Relaxed crystal structures

ScPtC (F-43m), relaxed in r2SCAN:
{"group": "F-43m", "cell": {"a": 5.486}, "sites": [["Sc", "4a", 0, 0, 0], ["Pt", "4b", 0.5, 0.5, 0.5], ["C", "4c", 0.25, 0.25, 0.25]]}
